Relaxed structures from a DFT study of an O vacancy near the interface of amorphous Al2O3 on amorphous In3GaZn2O8

They can include metastable forms and reference structures, such as a clean host or a free molecule. Learned potentials proposed many of the starting structures, and made any amorphous part.

A periodic cell (Al52Ga10In30O157Zn20), relaxed in r2SCAN:
269
Lattice="11 0 0 0 11 0 0 0 26.1985" pbc="T T T"
O 0.313 10.065 0.223
O 7.512 9.472 0.307
In 8.265 3.526 0.35
O 5.426 7.126 0.397
Zn 3.596 0.339 0.748
In 2.536 3.739 0.669
Zn 6.886 0.252 0.787
O 9.156 5.218 1.026
Ga 5.702 5.285 1.001
O 6.017 3.251 1.126
In 3.421 7.45 1.11
In 9.385 9.118 1.107
O 1.29 7.735 1.155
O 3.837 5.218 1.422
In 0.045 6.035 1.43
Zn 0.043 2.389 1.629
O 9.176 2.25 1.693
O 3.269 9.675 1.725
O 3.302 2.032 1.907
Zn 1.334 9.734 1.96
O 1.016 3.959 2.277
O 5.837 0.136 2.422
O 9.444 7.496 2.428
O 0.872 0.785 2.578
O 8.865 10.528 2.599
O 6.478 5.729 2.705
Zn 8.419 5.735 2.741
In 5.359 2.153 2.762
O 3.932 7.28 3.152
Zn 4.158 5.205 3.42
Ga 10.335 0.087 3.545
Ga 2.352 1.547 3.476
Zn 8.879 2.737 3.518
O 0.574 6.51 3.617
O 0.258 9.437 3.645
In 4.272 9.467 3.568
O 7.171 1.978 3.932
O 9.429 4.519 4.017
Ga 10.202 7.737 4.134
In 7.268 10.718 4.147
O 4.735 3.531 4.18
O 6.152 8.943 4.191
O 3.53 0.36 4.29
In 0.652 4.435 4.316
Zn 2.317 7.121 4.3
O 10.053 1.523 4.608
In 6.422 6.917 4.59
O 2.676 5.29 4.817
O 1.783 2.586 4.889
O 8.543 7.146 5.025
O 2.956 8.71 5.231
Zn 1.196 9.492 5.39
In 6.316 2.885 5.622
O 8.857 10.177 5.573
O 6.852 5.008 5.667
O 10.855 8.102 5.911
O 6.346 0.5 5.981
Zn 4.313 0.514 6.051
In 8.963 4.997 6.069
In 3.136 3.91 6.214
O 0.122 4.854 6.303
O 5.166 6.944 6.282
In 9.17 1.059 6.477
Zn 1.184 1.598 6.523
O 4.515 2.392 6.606
O 8.132 2.963 6.746
In 8.89 8.423 6.863
O 1.186 10.665 6.872
Zn 0.395 6.573 7.079
In 3.892 8.266 7.141
Zn 5.873 5.482 7.319
O 10.622 2.007 7.516
O 4.302 10.311 7.614
O 2.129 2.841 7.742
O 9.372 6.428 7.661
O 1.795 7.766 7.878
O 7.176 8.743 8.005
In 6.437 10.761 8.001
O 4.178 4.727 8.076
Ga 0.942 9.477 8.228
O 8.369 0.552 8.379
In 4.003 2.546 8.705
O 10.184 9.156 8.797
O 5.957 1.715 8.907
In 7.792 2.772 8.854
O 6.84 4.821 8.91
In 0.391 3.02 9.114
Zn 8.649 5.595 9.259
O 4.38 8.043 9.253
O 9.453 3.847 9.711
Zn 2.294 7.506 9.827
In 6.575 8.176 9.944
O 1.818 9.654 9.852
In 3.957 10.115 9.879
O 3.259 1.082 10.006
In 4.835 5.2 10.054
In 9.279 0.06 10.168
O 6.08 10.225 10.196
Ga 10.171 8.044 10.346
O 10.858 1.339 10.385
O 1.856 3.735 10.395
O 8.516 7.196 10.415
O 0.542 6.894 10.614
Zn 1.499 0.437 10.683
O 4.647 3.245 10.716
Zn 5.971 1.623 10.919
O 7.967 1.656 10.873
O 3.217 6.306 11.058
O 6.03 6.484 11.158
O 9.865 9.507 11.522
Ga 3.019 2.745 11.575
In 9.252 2.927 11.861
In 1.446 5.302 11.851
O 3.738 9.525 12.01
Zn 7.89 6.363 12.143
O 2.114 1.291 12.333
In 4.5 7.467 12.305
O 10.865 3.985 12.425
O 7.968 4.509 12.598
O 5.302 1.232 12.68
O 6.265 8.572 12.651
Zn 5.527 10.346 12.773
O 2.923 4.079 12.853
O 10.035 1.39 13.308
Ga 9.932 8.949 13.301
O 8.709 7.548 13.494
Ga 0.854 1.433 13.623
O 0.638 8.371 13.726
In 2.471 9.462 13.656
O 0.914 5.661 14.005
O 3.415 7.52 14.011
Ga 5.884 2.042 14.202
O 5.678 3.887 14.241
Al 10.974 4.212 14.152
Al 7.526 4.191 14.278
Zn 3.839 4.469 14.397
O 7.701 2.391 14.454
In 7.136 8.502 14.568
O 6.357 10.454 14.644
O 1.326 10.94 14.592
O 0.96 2.883 14.747
O 9.414 9.905 14.82
Al 0.765 7.082 14.946
O 9.461 4.473 15.036
In 9.153 1.066 15.213
O 7.281 5.673 15.352
O 3.074 9.376 15.729
O 10.216 7.237 15.848
O 5.242 1.561 15.933
O 4.048 5.757 15.923
Al 8.973 5.959 15.941
Al 3.646 7.627 15.862
O 5.623 7.657 15.927
O 1.931 6.886 16.222
Al 6.153 0.054 16.266
O 3.012 3.524 16.326
Al 9.767 8.938 16.307
Al 1.822 10.509 16.291
Al 5.77 5.828 16.393
Al 1.245 2.646 16.512
O 8.078 8.432 16.612
O 10.408 2.06 16.687
Al 2.39 5.21 16.741
O 7.837 0.369 16.773
O 2.045 1.133 16.898
O 0.288 9.685 16.95
Al 4.529 2.835 16.989
O 0.668 4.325 17.062
O 5.725 4.154 17.234
O 5.499 9.835 17.342
Al 9.778 3.582 17.37
O 8.888 5.159 17.517
Al 6.52 8.268 17.471
O 8.042 2.866 17.764
O 3.89 7.757 17.904
O 6.614 6.386 17.971
Al 7.273 4.434 18.093
O 2.568 10.236 18.207
Al 7.894 1.222 18.32
Al 4.102 9.437 18.33
O 4.158 1.98 18.48
O 2.567 5.334 18.501
Al 2.481 1.104 18.746
Al 0.852 9.585 18.691
O 1.418 2.584 18.828
O 6.436 0.616 19.125
Al 1.109 4.383 19.083
Al 2.81 6.975 19.064
O 10.167 3.49 19.168
O 1.372 7.974 19.226
O 6.803 8.563 19.222
O 9.297 0.873 19.348
O 10.167 9.074 19.283
O 0.767 0.224 19.529
Al 10.847 1.862 19.514
O 0.023 5.744 19.455
Al 7.2 6.864 19.671
O 7.537 4.655 19.85
Al 10.656 7.421 19.909
Al 4.991 1.422 19.962
Al 9.424 5.02 19.965
O 8.903 6.796 20.024
O 4.539 9.603 20.062
Al 9.438 10.338 20.238
Al 6.329 9.999 20.292
O 3.282 0.845 20.479
O 3.533 6.764 20.68
O 1.799 4.32 20.918
O 6.037 6.347 20.914
O 7.938 10.158 21.041
O 0.371 1.923 21.265
Al 6.269 4.589 21.272
Al 0.885 0.217 21.434
O 5.708 0.594 21.429
O 1.907 9.779 21.479
Al 3.636 10.293 21.492
O 0.094 7.423 21.631
O 9.832 4.626 21.652
Al 2.908 5.464 21.687
O 10.335 10.449 21.729
Al 4.942 7.479 21.769
O 6.103 8.843 21.976
Al 1.305 3.102 22.093
Al 6.481 2.034 22.155
O 4.3 4.557 22.304
Al 1.615 8.159 22.381
Al 0.08 5.773 22.53
O 3.543 8.47 22.568
Al 7.543 9.568 22.644
O 8.158 2.312 22.769
O 7.217 4.893 22.842
O 1.868 6.344 22.814
O 2.676 2.385 23.014
Al 8.842 4.13 23.053
O 3.951 10.931 23.233
O 0.958 0.39 23.409
O 0.633 4.08 23.356
Al 10.424 10.01 23.416
Al 4.063 3.335 23.527
O 8.966 8.89 23.45
O 5.082 6.761 23.559
O 5.537 2.345 23.68
O 7.101 10.969 23.7
Al 2.594 0.818 23.847
O 9.786 5.935 23.754
O 0.696 8.804 23.87
Al 6.474 5.838 24.143
Al 8.35 1.267 24.219
Al 4.065 8.082 24.21
Al 5.395 10.908 24.283
Al 9.191 7.398 24.423
O 9.795 0.3 24.586
O 9.351 3.503 24.682
O 7.473 7.16 24.821
O 5.306 9.202 24.848
Al 0.075 3.859 24.992
O 3.943 3.374 25.303
O 2.753 8.012 25.338
Al 0.488 0.597 25.367
O 2.314 0.544 25.525
O 6.397 4.657 25.464
O 7.419 1.804 25.642
Al 5.654 2.636 25.577
Al 0.95 8.403 25.63
O 5.15 0.809 25.816
O 10.194 7.775 25.819
Al 6.483 8.273 25.807
O 0.483 2.327 25.867
O 0.994 4.977 26

A periodic cell (Al52Ga10In30O157Zn20, charge +1, net moment 1 μB), relaxed in r2SCAN:
269
Lattice="11 0 0 0 11 0 0 0 26.1985" pbc="T T T"
O 7.607 9.579 0.23
O 0.362 10.072 0.18
O 5.405 7.244 0.365
In 8.125 3.638 0.457
Zn 3.69 0.322 0.738
In 2.561 3.729 0.713
O 9.222 5.209 1.035
Ga 5.679 5.395 0.993
Zn 7.521 0.453 1.087
O 5.999 3.258 1.099
In 3.397 7.494 1.115
O 1.272 7.747 1.129
In 9.423 9.063 1.094
O 3.833 5.265 1.406
In 0.104 6.004 1.484
O 9.046 2.165 1.62
Zn 10.963 2.317 1.665
O 3.273 9.688 1.723
O 3.292 2.009 1.887
Zn 1.329 9.782 1.972
O 5.982 0.192 2.302
O 0.965 3.902 2.262
O 9.469 7.48 2.42
O 8.875 10.554 2.515
O 0.833 0.748 2.605
In 5.355 2.126 2.747
O 6.504 5.768 2.654
Zn 8.439 5.759 2.751
O 3.902 7.269 3.155
Zn 4.152 5.206 3.424
Ga 2.342 1.511 3.469
Zn 8.867 2.727 3.504
O 0.577 6.471 3.621
O 0.246 9.396 3.641
In 4.225 9.419 3.604
Ga 10.267 0.006 3.67
O 7.169 1.98 3.943
O 9.419 4.503 3.994
O 4.754 3.534 4.134
Ga 10.212 7.707 4.141
O 6.138 8.935 4.144
In 7.213 10.72 4.146
O 3.604 0.371 4.247
In 0.64 4.377 4.327
Zn 2.308 7.085 4.346
O 10.054 1.562 4.583
In 6.417 6.918 4.595
O 2.66 5.247 4.801
O 1.79 2.549 4.889
O 8.544 7.147 5.007
O 2.934 8.695 5.246
Zn 1.176 9.47 5.407
O 8.943 10.209 5.424
In 6.296 2.912 5.609
O 6.845 5.022 5.654
O 10.853 8.075 5.92
O 6.368 0.473 5.996
Zn 4.326 0.503 6.051
In 8.954 4.983 6.068
In 3.109 3.909 6.243
O 0.11 4.828 6.303
O 5.141 6.941 6.274
In 9.129 1.082 6.45
Zn 1.182 1.564 6.526
O 4.507 2.386 6.588
O 8.11 2.975 6.746
In 8.898 8.42 6.848
O 1.183 10.637 6.886
Zn 0.382 6.541 7.106
In 3.873 8.251 7.166
Zn 5.857 5.486 7.317
O 10.609 1.971 7.504
O 4.291 10.305 7.628
O 2.114 2.81 7.75
O 9.362 6.417 7.656
O 1.777 7.738 7.901
O 7.18 8.737 7.977
In 6.421 10.745 8.025
O 4.162 4.707 8.072
Ga 0.926 9.451 8.243
O 8.357 0.542 8.358
In 3.993 2.515 8.697
O 10.163 9.141 8.815
O 5.937 1.69 8.919
In 7.769 2.763 8.854
O 6.82 4.813 8.907
In 0.358 2.999 9.096
Zn 8.636 5.581 9.25
O 4.374 8.017 9.268
O 9.433 3.835 9.723
Zn 2.27 7.475 9.849
In 6.564 8.125 9.914
O 1.803 9.634 9.867
In 3.937 10.104 9.89
O 3.218 1.079 10.027
In 4.813 5.183 10.05
In 9.244 0.029 10.162
O 6.07 10.173 10.231
O 10.803 1.342 10.418
O 1.793 3.703 10.407
O 8.501 7.166 10.432
Ga 10.153 8.023 10.365
Zn 1.44 0.405 10.677
O 4.616 3.227 10.719
O 0.524 6.874 10.654
O 7.942 1.646 10.881
Zn 5.955 1.665 10.932
O 3.194 6.269 11.076
O 6.021 6.442 11.178
Ga 2.971 2.684 11.539
O 9.867 9.486 11.549
In 9.268 2.892 11.849
In 1.411 5.262 11.863
O 3.736 9.489 12.012
Zn 7.88 6.321 12.154
O 2.07 1.231 12.336
In 4.486 7.435 12.302
O 10.809 3.998 12.501
O 5.296 1.17 12.673
O 7.982 4.47 12.68
O 6.26 8.52 12.68
Zn 5.575 10.298 12.667
O 2.865 4.005 12.837
Ga 9.94 8.913 13.317
O 9.992 1.368 13.362
O 8.726 7.5 13.52
Ga 0.816 1.383 13.624
In 2.473 9.443 13.655
O 0.636 8.339 13.78
O 3.399 7.511 14.019
O 0.949 5.599 14.085
Ga 5.861 1.923 14.216
Al 10.981 4.167 14.227
O 5.598 3.782 14.255
Al 7.388 4.11 14.28
Zn 3.767 4.399 14.372
O 7.654 2.348 14.561
In 7.162 8.491 14.553
O 6.412 10.454 14.645
O 1.314 10.899 14.604
O 0.958 2.813 14.768
O 9.405 9.866 14.86
Al 0.773 7.041 14.982
In 9.129 1.017 15.271
O 9.585 4.364 15.32
O 7.298 5.563 15.377
Al 3.642 7.595 15.846
O 3.097 9.363 15.77
O 5.199 1.47 15.947
O 4.035 5.714 15.888
O 10.229 7.18 15.9
O 5.629 7.603 15.9
Al 8.966 5.92 16.017
O 3.004 3.483 16.298
O 1.941 6.871 16.265
Al 9.78 8.883 16.325
Al 1.813 10.479 16.28
Al 6.152 10.994 16.268
Al 5.75 5.756 16.358
Al 1.255 2.596 16.515
O 8.087 8.338 16.61
O 10.418 1.989 16.747
Al 2.401 5.175 16.728
O 7.781 0.322 16.903
O 2.072 1.093 16.916
Al 4.514 2.797 16.931
O 0.298 9.659 16.973
O 0.71 4.278 17.088
O 5.705 4.089 17.202
Al 9.776 3.578 17.267
Al 6.513 8.164 17.427
O 5.541 9.797 17.399
O 8.86 5.135 17.627
O 7.992 2.813 17.833
O 6.572 6.29 17.94
O 3.909 7.718 17.892
Al 7.227 4.381 18.097
Al 4.095 9.395 18.304
O 2.587 10.229 18.271
Al 7.848 1.189 18.434
O 4.177 2.016 18.473
O 2.602 5.294 18.496
Al 2.514 1.082 18.739
Al 0.863 9.578 18.711
O 1.465 2.556 18.865
Al 1.116 4.357 19.042
Al 2.796 6.95 19.025
O 10.182 3.471 19.118
O 1.372 7.956 19.213
O 6.834 8.405 19.16
O 10.177 9.066 19.298
O 9.29 0.868 19.398
O 0.051 5.734 19.419
O 6.395 0.545 19.456
Al 10.855 1.858 19.488
O 0.78 0.225 19.554
Al 7.193 6.707 19.641
Al 5.005 1.585 19.948
O 7.426 4.643 19.875
Al 9.442 4.995 19.868
Al 10.65 7.397 19.878
O 8.902 6.748 19.976
O 4.544 9.496 20.066
Al 6.351 9.738 20.163
Al 9.448 10.325 20.242
O 3.488 0.794 20.52
O 3.51 6.786 20.662
O 1.787 4.33 20.922
O 6.005 6.352 20.915
O 7.909 10.092 20.951
O 5.929 2.672 21.085
O 0.37 1.94 21.258
Al 6.166 4.606 21.321
O 1.843 9.764 21.428
Al 0.839 0.231 21.463
Al 3.568 10.17 21.461
O 9.843 4.665 21.588
Al 2.9 5.478 21.647
O 0.059 7.431 21.613
Al 4.906 7.491 21.73
O 10.28 10.492 21.762
O 6.075 8.862 21.906
Al 1.278 3.127 22.1
O 4.354 4.567 22.192
Al 1.563 8.171 22.373
Al 6.713 1.924 22.523
Al 0.067 5.791 22.477
O 3.523 8.513 22.559
Al 7.49 9.645 22.58
O 8.348 2.444 22.811
O 7.168 4.875 22.843
O 1.856 6.352 22.788
O 2.701 2.476 23.005
Al 8.887 4.309 23.043
O 4.024 0.025 23.07
O 6.791 0.213 23.187
O 1.027 0.422 23.352
O 0.571 4.099 23.362
Al 4.085 3.431 23.529
O 5.053 6.77 23.519
O 8.873 9.029 23.492
Al 10.381 10.079 23.451
O 5.6 2.546 23.72
O 9.691 5.974 23.67
Al 2.66 0.876 23.784
O 0.646 8.837 23.839
Al 6.467 5.898 24.146
Al 4.081 8.102 24.206
Al 5.36 10.936 24.259
Al 8.814 1.817 24.422
Al 9.158 7.468 24.385
O 9.884 0.432 24.597
O 9.396 3.54 24.734
O 5.367 9.242 24.748
O 7.45 7.236 24.789
Al 0.147 3.878 25.046
O 3.948 3.467 25.295
O 2.754 8.067 25.305
Al 0.602 0.599 25.386
O 2.399 0.548 25.459
O 6.441 4.784 25.513
O 7.476 1.862 25.577
Al 5.632 2.616 25.593
Al 0.951 8.419 25.611
O 5.09 0.879 25.695
O 10.198 7.787 25.752
Al 6.517 8.384 25.823
O 0.507 2.323 25.887
O 1.056 5.006 26.008

A periodic cell (Al52Ga10In30O157Zn20, charge +1, net moment 1 μB), relaxed in r2SCAN:
269
Lattice="11 0 0 0 11 0 0 0 26.1985" pbc="T T T"
O 7.55 9.469 0.233
O 0.375 10.055 0.195
In 8.223 3.532 0.478
In 2.595 3.72 0.644
O 5.531 7.13 0.599
Zn 6.99 0.248 0.803
Zn 3.637 0.326 0.785
O 9.252 5.189 1.015
O 6 3.164 1.142
Ga 5.739 5.261 1.071
In 3.457 7.433 1.109
In 9.407 9.088 1.086
O 1.308 7.722 1.159
O 3.869 5.194 1.426
In 0.127 5.995 1.454
Zn 0.07 2.406 1.629
O 9.202 2.225 1.719
O 3.29 9.652 1.726
O 3.306 2.02 1.903
Zn 1.353 9.704 1.964
O 1.055 3.971 2.267
O 5.875 0.105 2.395
O 9.467 7.486 2.417
O 0.88 0.78 2.561
O 8.871 10.512 2.559
Zn 8.487 5.733 2.74
In 5.351 2.098 2.797
O 6.554 5.626 2.751
O 3.93 7.241 3.165
Zn 4.127 5.17 3.437
Ga 10.34 0.078 3.512
Ga 2.356 1.53 3.476
Zn 8.888 2.705 3.557
O 0.582 6.494 3.628
O 0.262 9.429 3.638
In 4.283 9.429 3.578
O 7.177 1.947 3.945
O 9.456 4.487 4.02
Ga 10.208 7.726 4.135
O 4.733 3.507 4.188
O 6.166 8.904 4.179
In 7.272 10.685 4.151
O 3.578 0.362 4.259
In 0.659 4.415 4.329
Zn 2.32 7.107 4.319
O 10.059 1.48 4.616
In 6.433 6.875 4.589
O 2.667 5.271 4.834
O 1.781 2.564 4.889
O 8.555 7.113 5.015
O 2.955 8.709 5.231
Zn 1.188 9.483 5.391
In 6.314 2.866 5.632
O 8.845 10.146 5.577
O 6.859 4.985 5.686
O 10.857 8.088 5.91
Zn 4.312 0.492 6.05
O 6.341 0.473 5.984
In 8.969 4.972 6.075
In 3.13 3.896 6.232
O 0.125 4.835 6.316
O 5.157 6.92 6.272
In 9.167 1.024 6.488
Zn 1.177 1.584 6.53
O 4.507 2.371 6.608
O 8.132 2.935 6.749
In 8.886 8.398 6.867
O 1.177 10.652 6.874
Zn 0.393 6.558 7.082
In 3.891 8.242 7.144
Zn 5.868 5.47 7.325
O 10.611 1.999 7.513
O 4.295 10.29 7.614
O 9.367 6.41 7.664
O 2.119 2.827 7.754
O 1.791 7.748 7.883
O 7.164 8.723 8.001
In 6.433 10.744 8.004
O 4.168 4.713 8.076
Ga 0.93 9.459 8.226
O 8.362 0.539 8.397
In 3.999 2.527 8.703
O 10.174 9.13 8.789
O 5.949 1.702 8.908
In 7.782 2.765 8.856
O 6.826 4.811 8.921
In 0.368 3.014 9.11
Zn 8.631 5.592 9.263
O 4.373 8.018 9.257
O 9.436 3.846 9.733
Zn 2.267 7.489 9.835
In 6.559 8.16 9.938
O 1.805 9.641 9.851
In 3.942 10.102 9.866
O 3.246 1.071 10.006
In 4.808 5.202 10.053
In 9.254 0.075 10.2
O 6.065 10.209 10.2
Ga 10.15 8.04 10.345
O 10.846 1.338 10.393
O 1.793 3.738 10.422
O 8.497 7.188 10.425
O 0.52 6.896 10.648
Zn 1.485 0.427 10.67
O 4.614 3.244 10.714
Zn 5.947 1.623 10.909
O 7.945 1.678 10.89
O 3.188 6.295 11.071
O 6.01 6.473 11.169
O 9.846 9.505 11.524
Ga 2.984 2.746 11.563
In 9.222 2.962 11.877
In 1.403 5.301 11.883
O 3.718 9.525 12.001
Zn 7.865 6.375 12.156
O 2.091 1.288 12.327
In 4.476 7.468 12.296
O 10.787 4.055 12.509
O 5.287 1.23 12.669
O 7.972 4.544 12.689
O 6.241 8.572 12.653
Zn 5.503 10.344 12.75
O 2.877 4.069 12.853
O 9.994 1.397 13.291
Ga 9.911 8.949 13.299
O 8.69 7.552 13.511
Ga 0.816 1.44 13.598
In 2.433 9.463 13.628
O 0.605 8.357 13.744
O 3.385 7.537 14.002
O 0.93 5.639 14.109
Ga 5.869 2.034 14.183
Al 10.939 4.224 14.242
O 5.634 3.883 14.261
Al 7.444 4.201 14.326
Zn 3.801 4.481 14.377
O 7.677 2.413 14.484
In 7.123 8.529 14.555
O 6.331 10.47 14.646
O 1.264 10.929 14.556
O 0.908 2.856 14.759
O 9.376 9.912 14.815
Al 0.734 7.093 14.985
In 9.14 1.073 15.205
O 9.49 4.445 15.281
O 7.268 5.669 15.416
O 3.046 9.404 15.714
Al 3.623 7.656 15.838
O 5.228 1.584 15.915
O 4.024 5.785 15.897
O 10.192 7.252 15.898
O 5.605 7.693 15.923
Al 8.929 6.003 16.058
Al 1.777 10.523 16.242
Al 6.128 0.082 16.262
O 2.983 3.537 16.273
O 1.913 6.93 16.259
Al 9.738 8.963 16.305
Al 5.732 5.872 16.416
Al 1.208 2.641 16.52
O 8.059 8.431 16.616
O 10.37 2.05 16.713
Al 2.356 5.213 16.676
O 7.816 0.383 16.776
O 2.033 1.131 16.859
Al 4.51 2.88 16.93
O 0.25 9.728 16.941
O 0.643 4.34 17.034
Al 9.733 3.631 17.276
O 5.679 4.207 17.254
O 5.466 9.881 17.368
Al 6.495 8.319 17.458
O 8.835 5.216 17.664
O 7.998 2.911 17.761
O 3.86 7.787 17.862
O 6.562 6.46 18.001
Al 7.2 4.446 18.158
O 2.549 10.268 18.229
Al 7.903 1.259 18.302
Al 4.058 9.448 18.318
O 4.15 2.01 18.404
O 2.536 5.326 18.436
Al 2.488 1.133 18.684
Al 0.799 9.639 18.676
O 1.403 2.592 18.767
Al 2.686 6.993 18.912
Al 1.072 4.398 19.027
O 6.439 0.663 19.134
O 10.165 3.52 19.12
O 1.303 8.024 19.171
O 6.83 8.667 19.21
O 10.115 9.117 19.299
O 9.284 0.922 19.36
O 0.022 5.787 19.436
Al 10.845 1.892 19.496
O 0.739 0.236 19.552
Al 7.194 6.966 19.653
Al 5.005 1.557 19.901
O 7.392 4.662 19.935
Al 9.41 5.05 19.882
Al 10.636 7.462 19.908
O 8.878 6.814 20.025
O 4.513 9.465 20.128
Al 6.365 10.092 20.273
Al 9.454 10.405 20.27
O 3.306 0.915 20.391
O 3.447 6.83 20.507
O 1.828 4.335 20.865
O 5.966 6.564 20.878
O 7.941 10.293 21.094
O 0.409 1.95 21.247
Al 6.169 4.866 21.338
Al 4.779 7.869 21.271
O 5.581 0.582 21.366
Al 0.914 0.238 21.463
O 2.027 9.847 21.525
Al 3.715 10.521 21.471
O 9.825 4.664 21.582
Al 2.952 5.515 21.561
O 0.111 7.46 21.627
O 10.376 10.452 21.756
O 6.094 8.912 21.942
Al 1.354 3.133 22.062
O 4.427 4.557 22.064
Al 1.665 8.182 22.377
Al 6.606 1.5 22.518
Al 0.099 5.776 22.475
O 3.587 8.3 22.584
O 8.194 2.288 22.74
O 1.891 6.311 22.739
Al 7.521 9.579 22.654
O 7.186 4.911 22.842
O 2.773 2.486 22.977
Al 8.852 4.205 22.988
O 0.61 4.074 23.316
O 3.964 10.947 23.258
O 1.034 0.481 23.411
Al 10.411 10.009 23.439
Al 4.17 3.456 23.474
O 8.941 8.909 23.466
O 6.91 0.014 23.577
O 5.615 2.455 23.643
O 9.763 5.898 23.715
Al 2.661 0.933 23.864
O 0.722 8.833 23.855
O 4.934 6.347 24.021
Al 4.074 7.823 24.202
Al 8.722 1.679 24.348
Al 6.511 5.762 24.268
Al 9.197 7.383 24.409
Al 5.326 10.713 24.378
O 9.857 0.344 24.584
O 9.371 3.416 24.621
O 7.497 7.13 24.833
O 5.298 9.024 24.834
Al 0.114 3.856 24.975
O 4.018 3.392 25.263
O 2.757 7.965 25.336
Al 0.573 0.59 25.364
O 2.386 0.623 25.539
O 7.488 1.803 25.631
Al 5.692 2.58 25.573
O 6.585 4.606 25.593
Al 0.983 8.392 25.622
O 5.188 0.759 25.801
O 10.223 7.773 25.776
O 0.473 2.322 25.853
Al 6.506 8.21 25.855
O 1.048 4.958 25.97
